Relaxed point defects in Fe2Si3 (P-3m1)

Each is one defect in a periodic cell, named by the atoms that it adds and removes. Nearby atoms may have rearranged, and its site needn't be the most stable one. Unless it was free, the lattice is the bulk crystal's, which may come from another functional.

Ge in place of one Fe atom (Fe27GeSi42), relaxed in r2SCAN:
70
Lattice="3.807 0 -9.2681 7.6139 6.5939 0 1.9035 -9.8908 0" pbc="T T T"
Si 9.518 3.296 -9.221
Fe 7.629 -4.393 -8.563
Fe 11.44 -4.401 -8.561
Fe 5.703 -1.115 -8.561
Fe 9.507 -1.089 -8.567
Fe 7.605 2.215 -8.557
Fe 11.413 2.185 -8.56
Ge 5.71 -7.692 -8.531
Si 9.52 -5.502 -7.612
Si 5.718 -5.185 -7.552
Si 11.153 -2.351 -7.558
Si 3.8 -2.198 -7.61
Si 7.609 -2.199 -7.615
Si 5.973 0.939 -7.55
Si 9.524 1.109 -7.616
Si 3.762 -4.378 -6.27
Si 7.676 -4.376 -6.276
Si 5.696 -1.159 -6.271
Si 9.47 -1.057 -6.293
Si 7.652 2.228 -6.272
Si 9.527 5.444 -6.27
Si 5.706 -7.688 -6.16
Fe 5.718 -5.496 -5.356
Fe 11.428 -2.198 -5.374
Fe 5.697 1.102 -5.356
Fe 3.806 -2.201 -5.323
Fe 7.609 -2.198 -5.349
Fe 9.518 1.108 -5.344
Fe 7.62 4.391 -5.329
Si 3.809 -6.591 -4.629
Si 5.708 -3.3 -4.621
Si 9.522 -3.297 -4.627
Si 3.808 -0.001 -4.623
Si 7.61 -0.001 -4.629
Si 5.711 3.295 -4.613
Si 9.518 3.3 -4.598
Fe 9.521 -1.103 -3.969
Fe 5.695 -7.694 -3.875
Fe 3.802 -4.402 -3.908
Fe 7.617 -4.383 -3.923
Fe 1.903 -1.083 -3.907
Fe 5.721 -1.101 -3.909
Fe 7.618 2.181 -3.922
Si 3.813 -8.797 -2.966
Si 5.718 -5.488 -2.99
Si 3.808 -2.196 -2.98
Si 7.606 -2.199 -2.969
Si 5.695 1.101 -2.99
Si 9.521 1.105 -2.968
Si 7.617 4.385 -2.991
Si 9.518 -1.099 -1.777
Si 3.817 -4.376 -1.655
Si 7.638 -4.4 -1.669
Si 1.916 -1.114 -1.654
Si 5.689 -1.101 -1.656
Si 7.596 2.177 -1.669
Si 3.797 2.22 -1.647
Fe 5.775 -5.436 -0.732
Fe 3.807 -2.197 -0.711
Fe 5.633 1.124 -0.73
Fe 7.631 4.312 -0.739
Fe 1.904 -5.617 -0.609
Fe 7.721 -2.137 -0.61
Fe 1.792 1.16 -0.598
Si 3.937 -6.512 -0.216
Si 7.481 0.072 -0.218
Si 7.617 6.439 -0.217
Si 1.916 -3.313 -0.008
Si 5.719 -3.278 -0.007
Si 3.785 -0.002 -0.006

Ge in place of one Si atom (Fe28GeSi41), relaxed in r2SCAN:
70
Lattice="3.807 0 -9.2681 7.6139 6.5939 0 1.9035 -9.8908 0" pbc="T T T"
Fe 5.714 -7.691 -8.616
Fe 7.618 -4.393 -8.566
Fe 11.422 -4.396 -8.565
Fe 5.714 -1.099 -8.565
Fe 9.519 -1.097 -8.566
Fe 7.619 2.199 -8.565
Fe 11.424 2.202 -8.565
Si 9.519 -5.496 -7.606
Si 5.714 -5.444 -7.621
Si 3.809 -2.195 -7.605
Si 7.617 -2.196 -7.607
Si 11.381 -2.221 -7.621
Si 5.757 1.076 -7.621
Si 9.522 1.101 -7.606
Ge 5.715 -7.69 -6.321
Si 3.808 -4.39 -6.291
Si 7.623 -4.391 -6.291
Si 5.714 -1.101 -6.291
Si 9.517 -1.093 -6.293
Si 7.622 2.201 -6.291
Si 9.52 5.493 -6.291
Fe 5.716 -5.476 -5.325
Fe 3.809 -2.193 -5.333
Fe 7.618 -2.196 -5.335
Fe 11.411 -2.203 -5.326
Fe 5.727 1.093 -5.325
Fe 9.525 1.101 -5.335
Fe 7.616 4.395 -5.334
Si 3.802 -6.585 -4.584
Si 5.714 -3.291 -4.638
Si 9.519 -3.298 -4.641
Si 3.809 -0.009 -4.582
Si 7.62 0.001 -4.64
Si 5.723 3.304 -4.582
Si 9.521 3.298 -4.636
Fe 5.714 -7.691 -3.924
Fe 3.811 -4.388 -3.928
Fe 7.619 -4.391 -3.928
Fe 1.902 -1.102 -3.929
Fe 5.715 -1.1 -3.928
Fe 9.516 -1.098 -3.931
Fe 7.622 2.198 -3.928
Si 3.808 -8.796 -2.972
Si 5.713 -5.487 -2.967
Si 3.81 -2.197 -2.969
Si 7.614 -2.198 -2.974
Si 5.719 1.098 -2.967
Si 9.521 1.105 -2.974
Si 7.617 4.397 -2.97
Si 3.809 -4.392 -1.658
Si 7.619 -4.391 -1.658
Si 1.908 -1.098 -1.658
Si 5.715 -1.1 -1.658
Si 9.52 -1.095 -1.672
Si 3.811 2.2 -1.658
Si 7.621 2.202 -1.658
Fe 1.908 -5.488 -0.708
Fe 5.714 -5.492 -0.699
Fe 3.811 -2.195 -0.699
Fe 7.614 -2.198 -0.706
Fe 1.911 1.098 -0.708
Fe 5.717 1.101 -0.7
Fe 7.616 4.399 -0.698
Si 3.814 -6.591 -0.012
Si 1.907 -3.294 -0.005
Si 5.713 -3.295 -0.004
Si 0.003 -0.001 -0.008
Si 3.811 0.002 -0.007
Si 7.616 0.004 -0.008
Si 5.714 3.298 -0.003
